Relaxed structures: Pmmn Cu3Ge(100) on Fm-3m Al(111)

4 cells of Cu3Ge(100) on 13 of Al(111), with [012] along [3-41]; the film is strained by −2.8% and −2.8% in the plane and +3.0% along its normal. The learned potential PET-MAD placed the film on the substrate, for up to three pairs of terminations. DFT then relaxed up to 6 Å on each side of the interface, with the rest of the substrate held and the rest of the film rigid, and the same atoms of each slab alone.

The interface (78 Al, 72 Cu and 24 Ge atoms), relaxed in r2SCAN+rVV10:
174
Lattice="-2.8127 9.7434 0 -7.0317 -7.3076 0 0 0 38.4" pbc="T T F"
Al -7.033 -4.069 6.936
Al -4.221 -4.069 6.936
Al -8.44 -1.633 6.936
Al -5.627 -1.633 6.936
Al -2.814 -1.633 6.936
Al -7.033 0.803 6.936
Al -4.221 0.803 6.936
Al -1.408 0.803 6.936
Al -8.44 3.239 6.936
Al -5.627 3.239 6.936
Al -2.814 3.239 6.936
Al -4.221 5.675 6.936
Al -2.814 8.111 6.936
Al -7.03 -5.688 9.255
Al -5.624 -3.252 9.255
Al -7.03 -0.816 9.255
Al -4.217 -0.816 9.255
Al -1.405 -0.816 9.255
Al -8.436 1.62 9.255
Al -5.624 1.62 9.255
Al -2.811 1.62 9.255
Al -7.03 4.056 9.255
Al -4.217 4.056 9.255
Al -1.405 4.056 9.255
Al -5.624 6.492 9.255
Al -2.811 6.492 9.255
Al -5.625 -4.872 11.551
Al -7.032 -2.436 11.551
Al -4.219 -2.436 11.551
Al -8.438 0 11.551
Al -5.625 0 11.551
Al -2.813 0 11.551
Al 0 0 11.551
Al -7.032 2.436 11.551
Al -4.219 2.436 11.551
Al -1.406 2.436 11.551
Al -5.625 4.872 11.551
Al -2.813 4.872 11.551
Al -4.219 7.308 11.551
Al -7.032 -4.06 13.848
Al -4.219 -4.06 13.848
Al -8.438 -1.624 13.848
Al -5.625 -1.624 13.848
Al -2.813 -1.624 13.848
Al -7.032 0.812 13.848
Al -4.219 0.812 13.848
Al -1.406 0.812 13.848
Al -8.438 3.248 13.848
Al -5.625 3.248 13.848
Al -2.813 3.248 13.848
Al -4.219 5.684 13.848
Al -2.813 8.12 13.848
Al -5.625 -3.25 16.141
Al -4.191 -0.794 16.149
Al -1.386 -0.785 16.138
Al -8.442 1.615 16.142
Al -5.607 1.605 16.145
Al -2.804 1.66 16.136
Al -7.063 4.038 16.133
Al -4.244 4.073 16.146
Al -1.423 4.106 16.133
Al -5.63 6.49 16.135
Al -2.83 6.506 16.14
Al -7.052 -5.659 16.162
Al -7.009 -0.798 16.154
Al -4.192 -2.475 18.412
Al -6.995 -2.363 18.428
Al -8.462 -0.066 18.425
Al -2.671 0.138 18.419
Al -7.026 2.255 18.433
Al -9.771 2.461 18.446
Al -4.234 2.466 18.42
Al -5.792 4.796 18.415
Al -4.273 7.381 18.412
Al -5.708 -4.847 18.467
Al -5.425 -0.045 18.521
Al -1.436 2.659 18.454
Al -3.027 4.938 18.492
Cu -5.355 -1.786 20.518
Cu -3.113 6.66 20.528
Cu -6.301 -6.094 20.639
Cu -4.493 -4.209 20.558
Cu -6.999 -3.716 20.57
Cu -1.091 -0.633 20.579
Cu -8.46 1.277 20.57
Cu -3.622 0.017 20.715
Cu -4.819 4.877 20.704
Ge -2.806 -2.422 20.799
Ge -7.757 -1.237 20.812
Cu -6.028 0.675 20.803
Ge -6.618 3.106 20.849
Cu -2.423 4.187 20.765
Ge -1.8 1.728 20.857
Cu -4.219 2.429 20.9
Ge -5.964 -4.657 22.837
Cu -4.243 -2.853 22.839
Cu -6.677 -2.265 22.845
Ge -2.81 8.124 22.828
Cu -2.458 -1.013 22.875
Ge -4.928 -0.402 22.9
Cu -7.399 0.198 22.909
Cu -0.68 0.774 22.859
Cu -8.094 2.611 22.853
Cu -1.383 3.236 22.907
Ge -3.855 3.887 22.937
Cu -6.332 4.496 22.903
Cu -2.119 5.67 22.876
Cu -4.568 6.285 22.874
Cu -3.163 1.391 22.961
Cu -5.647 2.016 22.967
Cu -6.327 -6.091 25.015
Cu -4.57 -4.245 25.025
Cu -7.017 -3.64 25.025
Cu -5.274 -1.837 25.019
Cu -1.045 -0.596 25.014
Cu -3.513 0.005 25.048
Cu -8.438 1.238 25.024
Cu -2.449 4.284 25.036
Cu -4.918 4.893 25.039
Cu -3.162 6.704 25.021
Ge -2.814 -2.451 25.054
Ge -7.737 -1.235 25.057
Cu -5.97 0.616 25.052
Ge -1.749 1.808 25.073
Cu -4.214 2.44 25.052
Ge -6.693 3.034 25.073
Ge -5.966 -4.641 27.159
Cu -4.214 -2.842 27.186
Cu -6.68 -2.234 27.185
Cu -2.458 -1.018 27.192
Ge -4.911 -0.378 27.159
Cu -7.38 0.2 27.192
Cu -0.703 0.811 27.185
Cu -3.16 1.421 27.186
Cu -5.625 2.029 27.185
Cu -8.082 2.639 27.186
Cu -1.403 3.245 27.192
Ge -3.857 3.885 27.159
Cu -6.325 4.463 27.192
Cu -2.105 5.684 27.186
Cu -4.57 6.292 27.185
Ge -2.802 8.148 27.159
Cu -6.315 -6.054 29.293
Cu -4.578 -4.249 29.3
Cu -7.012 -3.65 29.299
Ge -2.812 -2.456 29.326
Cu -5.26 -1.791 29.293
Ge -7.734 -1.238 29.326
Cu -1.035 -0.605 29.299
Cu -3.523 0.014 29.3
Cu -5.957 0.613 29.299
Cu -8.446 1.232 29.3
Ge -1.757 1.807 29.326
Cu -4.206 2.472 29.293
Ge -6.679 3.025 29.326
Cu -2.469 4.277 29.3
Cu -4.902 4.875 29.299
Cu -3.151 6.734 29.293
Cu -4.223 -2.818 31.419
Cu -6.667 -2.216 31.416
Cu -2.453 -0.995 31.446
Cu -7.376 0.223 31.446
Cu -0.69 0.829 31.416
Cu -3.168 1.445 31.419
Cu -5.612 2.047 31.416
Cu -8.091 2.663 31.419
Cu -1.399 3.268 31.446
Cu -6.321 4.486 31.446
Cu -2.114 5.707 31.419
Cu -4.557 6.309 31.416
Ge -5.966 -4.631 31.555
Ge -4.911 -0.368 31.555
Ge -3.856 3.895 31.555
Ge -2.802 8.158 31.555

The strained slab of Pmmn Cu3Ge(100) alone (72 Cu and 24 Ge atoms), relaxed in r2SCAN+rVV10:
96
Lattice="-2.8127 9.7434 0 -7.0317 -7.3076 0 0 0 24" pbc="T T F"
Ge -2.822 -2.476 6.515
Ge -7.744 -1.258 6.515
Ge -1.767 1.787 6.515
Ge -6.689 3.005 6.515
Cu -6.335 -6.118 6.644
Cu -4.563 -4.285 6.642
Cu -7.048 -3.67 6.642
Cu -5.28 -1.855 6.643
Cu -1.071 -0.625 6.642
Cu -3.509 -0.023 6.641
Cu -5.993 0.592 6.642
Cu -8.431 1.195 6.642
Cu -4.226 2.407 6.643
Cu -2.454 4.24 6.642
Cu -4.938 4.855 6.641
Cu -3.171 6.67 6.643
Ge -5.972 -4.649 8.734
Ge -4.917 -0.386 8.733
Ge -3.862 3.877 8.734
Ge -2.807 8.14 8.733
Cu -4.207 -2.867 8.787
Cu -6.701 -2.25 8.787
Cu -2.471 -1.058 8.784
Cu -7.393 0.16 8.784
Cu -0.724 0.795 8.789
Cu -3.152 1.396 8.787
Cu -5.646 2.013 8.788
Cu -8.075 2.614 8.788
Cu -1.417 3.205 8.784
Cu -6.339 4.423 8.784
Cu -2.098 5.658 8.787
Cu -4.591 6.276 8.787
Cu -6.335 -6.117 10.911
Cu -4.577 -4.279 10.913
Cu -7.033 -3.672 10.912
Cu -5.28 -1.855 10.911
Cu -1.056 -0.627 10.912
Cu -3.522 -0.016 10.913
Cu -5.978 0.591 10.912
Cu -8.445 1.202 10.913
Cu -4.225 2.408 10.911
Cu -2.468 4.247 10.913
Cu -4.923 4.854 10.912
Cu -3.171 6.671 10.911
Ge -2.825 -2.486 10.95
Ge -7.747 -1.268 10.95
Ge -1.77 1.777 10.95
Ge -6.692 2.995 10.95
Ge -5.972 -4.652 13.036
Ge -4.917 -0.39 13.036
Ge -3.863 3.873 13.036
Ge -2.808 8.136 13.036
Cu -4.22 -2.853 13.063
Cu -6.686 -2.246 13.062
Cu -2.464 -1.03 13.068
Cu -7.386 0.188 13.068
Cu -0.709 0.799 13.062
Cu -3.166 1.409 13.063
Cu -5.631 2.017 13.062
Cu -8.088 2.627 13.063
Cu -1.409 3.233 13.068
Cu -6.331 4.451 13.068
Cu -2.111 5.672 13.063
Cu -4.576 6.28 13.062
Cu -6.321 -6.066 15.169
Cu -4.584 -4.261 15.177
Cu -7.018 -3.662 15.175
Ge -2.818 -2.467 15.203
Cu -5.266 -1.803 15.169
Ge -7.74 -1.25 15.203
Cu -1.041 -0.617 15.175
Cu -3.529 0.002 15.177
Cu -5.963 0.601 15.175
Cu -8.452 1.22 15.177
Ge -1.763 1.795 15.203
Cu -4.212 2.46 15.169
Ge -6.685 3.013 15.203
Cu -2.475 4.265 15.177
Cu -4.908 4.864 15.175
Cu -3.157 6.723 15.169
Cu -4.229 -2.83 17.296
Cu -6.673 -2.228 17.293
Cu -2.459 -1.007 17.323
Cu -7.382 0.211 17.323
Cu -0.696 0.817 17.293
Cu -3.174 1.433 17.296
Cu -5.618 2.035 17.293
Cu -8.097 2.651 17.296
Cu -1.405 3.256 17.323
Cu -6.327 4.474 17.323
Cu -2.12 5.696 17.296
Cu -4.563 6.298 17.293
Ge -5.972 -4.642 17.431
Ge -4.917 -0.38 17.431
Ge -3.862 3.883 17.431
Ge -2.808 8.146 17.431
